Relaxed structures: Fm-3m Pb(100) on I4/mcm Zr2Si(101)

9 cells of Pb(100) on 4 of Zr2Si(101), with [011] along [1-1-1]; the film is strained by +4.8% and −3.4% in the plane and −0.9% along its normal. The learned potential PET-MAD placed the film on the substrate, for up to three pairs of terminations. DFT then relaxed up to 6 Å on each side of the interface, with the rest of the substrate held and the rest of the film rigid, and the same atoms of each slab alone.

The interface (Pb45Si24Zr48), relaxed in r2SCAN+rVV10:
117
Lattice="-10.7493 0 0 2.7774 -10.4308 0 0 0 36" pbc="T T F"
Zr -7.577 -7.269 6.532
Zr -2.202 -7.269 6.532
Zr -6.278 -2.054 6.532
Zr -0.903 -2.054 6.532
Si -7.55 -10.045 6.745
Si -2.176 -10.045 6.745
Si -6.252 -4.83 6.745
Si -0.877 -4.83 6.745
Zr -4.849 -9.353 7.229
Zr 0.525 -9.353 7.229
Zr -8.925 -4.138 7.229
Zr -3.551 -4.138 7.229
Zr -4.805 -6.648 8.434
Zr 0.569 -6.648 8.434
Zr -8.881 -1.433 8.434
Zr -3.507 -1.433 8.434
Si -7.495 -5.85 8.852
Si -2.121 -5.85 8.852
Si -6.197 -0.635 8.852
Si -0.822 -0.635 8.852
Zr -7.392 -8.639 9.212
Zr -2.017 -8.639 9.212
Zr -6.093 -3.423 9.212
Zr -0.719 -3.423 9.212
Zr -4.818 -9.303 10.526
Zr 0.556 -9.303 10.526
Zr -8.894 -4.087 10.526
Zr -3.52 -4.087 10.526
Si -8.8 -6.875 10.907
Si -3.425 -6.875 10.907
Si -7.501 -1.66 10.907
Si -2.127 -1.66 10.907
Zr -6.114 -6.1 11.292
Zr -0.739 -6.1 11.292
Zr -10.19 -0.884 11.292
Zr -4.815 -0.884 11.292
Zr -7.421 -8.677 12.584
Zr -2.044 -8.677 12.597
Zr -6.119 -3.464 12.595
Zr -0.744 -3.465 12.595
Si -4.729 -7.907 12.968
Si 0.644 -7.905 12.971
Si -8.799 -2.7 12.958
Si -3.427 -2.699 12.968
Zr -8.719 -5.485 13.377
Zr -3.343 -5.488 13.378
Zr -7.419 -0.273 13.365
Zr -2.05 -0.267 13.373
Zr -6.142 -6.15 14.639
Zr -10.224 -0.952 14.613
Zr -4.848 -0.944 14.623
Zr -0.773 -6.152 14.658
Si -6.058 -8.937 15.028
Si -0.68 -8.928 15.071
Si -4.743 -3.723 15.058
Si 0.622 -3.729 15.069
Zr -3.368 -8.14 15.413
Zr 2.004 -8.121 15.408
Zr -7.435 -2.931 15.401
Zr -2.069 -2.923 15.413
Zr -7.449 -0.243 16.728
Zr -2.051 -0.214 16.746
Zr -8.713 -5.419 16.813
Zr -3.356 -5.45 16.808
Si -7.343 -9.998 16.925
Si -1.971 -10.024 16.974
Si -5.994 -4.762 17.002
Si -0.653 -4.744 17.003
Zr -5.986 -7.545 17.419
Zr -10.034 -2.299 17.445
Zr -0.662 -7.482 17.475
Zr -4.653 -2.325 17.467
Pb -3.465 -8.399 18.714
Pb 2.019 -8.05 18.661
Pb -7.36 -2.707 18.67
Pb -1.968 -2.69 18.688
Pb -0.638 -9.966 19.541
Pb -6.492 -10.258 19.581
Pb 0.768 -4.967 19.64
Pb -6.424 -5.62 19.834
Pb -2.568 -5.586 19.912
Pb -4.637 -7.573 22.199
Pb -8.34 -7.485 22.221
Pb -1.079 -7.53 22.204
Pb -4.453 -4.043 22.217
Pb -0.573 -0.524 22.238
Pb -8.028 -4.009 22.26
Pb -0.857 -3.892 22.266
Pb -7.645 -0.553 22.333
Pb -4.214 -0.631 22.369
Pb -6.629 -9.23 24.614
Pb -3.046 -9.23 24.614
Pb 0.537 -9.23 24.614
Pb -6.361 -5.754 24.614
Pb -2.778 -5.754 24.614
Pb 0.805 -5.754 24.614
Pb -9.675 -2.277 24.614
Pb -6.092 -2.277 24.614
Pb -2.509 -2.277 24.614
Pb -8.29 -7.497 27.147
Pb -4.707 -7.497 27.147
Pb -1.123 -7.497 27.147
Pb -8.021 -4.02 27.147
Pb -4.438 -4.02 27.147
Pb -0.855 -4.02 27.147
Pb -7.752 -0.543 27.147
Pb -4.169 -0.543 27.147
Pb -0.586 -0.543 27.147
Pb -6.627 -9.234 29.487
Pb -3.044 -9.234 29.487
Pb 0.539 -9.234 29.487
Pb -6.358 -5.757 29.487
Pb -2.775 -5.757 29.487
Pb 0.808 -5.757 29.487
Pb -9.673 -2.28 29.487
Pb -6.09 -2.28 29.487
Pb -2.507 -2.28 29.487

The strained slab of Fm-3m Pb(100) alone (Pb45), relaxed in r2SCAN+rVV10:
45
Lattice="-10.7493 0 0 2.7774 -10.4308 0 0 0 23.04" pbc="T T F"
Pb -6.496 -9.214 6.676
Pb -2.916 -9.212 6.676
Pb 0.663 -9.215 6.677
Pb -6.232 -5.737 6.676
Pb -2.646 -5.738 6.676
Pb 0.935 -5.736 6.676
Pb -9.542 -2.26 6.676
Pb -5.967 -2.261 6.677
Pb -2.376 -2.26 6.678
Pb -8.159 -7.479 8.961
Pb -4.577 -7.477 8.964
Pb -0.993 -7.478 8.965
Pb -7.89 -4.002 8.965
Pb -4.307 -4.001 8.961
Pb -0.724 -4.002 8.964
Pb -7.621 -0.524 8.966
Pb -4.04 -0.524 8.963
Pb -0.455 -0.524 8.963
Pb -6.497 -9.211 11.519
Pb -2.914 -9.211 11.519
Pb 0.669 -9.211 11.519
Pb -6.229 -5.735 11.519
Pb -2.646 -5.735 11.519
Pb 0.937 -5.735 11.519
Pb -9.544 -2.258 11.519
Pb -5.96 -2.258 11.519
Pb -2.377 -2.258 11.519
Pb -8.158 -7.478 14.052
Pb -4.575 -7.478 14.052
Pb -0.992 -7.478 14.052
Pb -7.889 -4.001 14.052
Pb -4.306 -4.001 14.052
Pb -0.723 -4.001 14.052
Pb -7.621 -0.524 14.052
Pb -4.038 -0.524 14.052
Pb -0.455 -0.524 14.052
Pb -6.495 -9.215 16.391
Pb -2.912 -9.215 16.391
Pb 0.671 -9.215 16.391
Pb -6.227 -5.738 16.391
Pb -2.644 -5.738 16.391
Pb 0.939 -5.738 16.391
Pb -9.541 -2.261 16.391
Pb -5.958 -2.261 16.391
Pb -2.375 -2.261 16.391
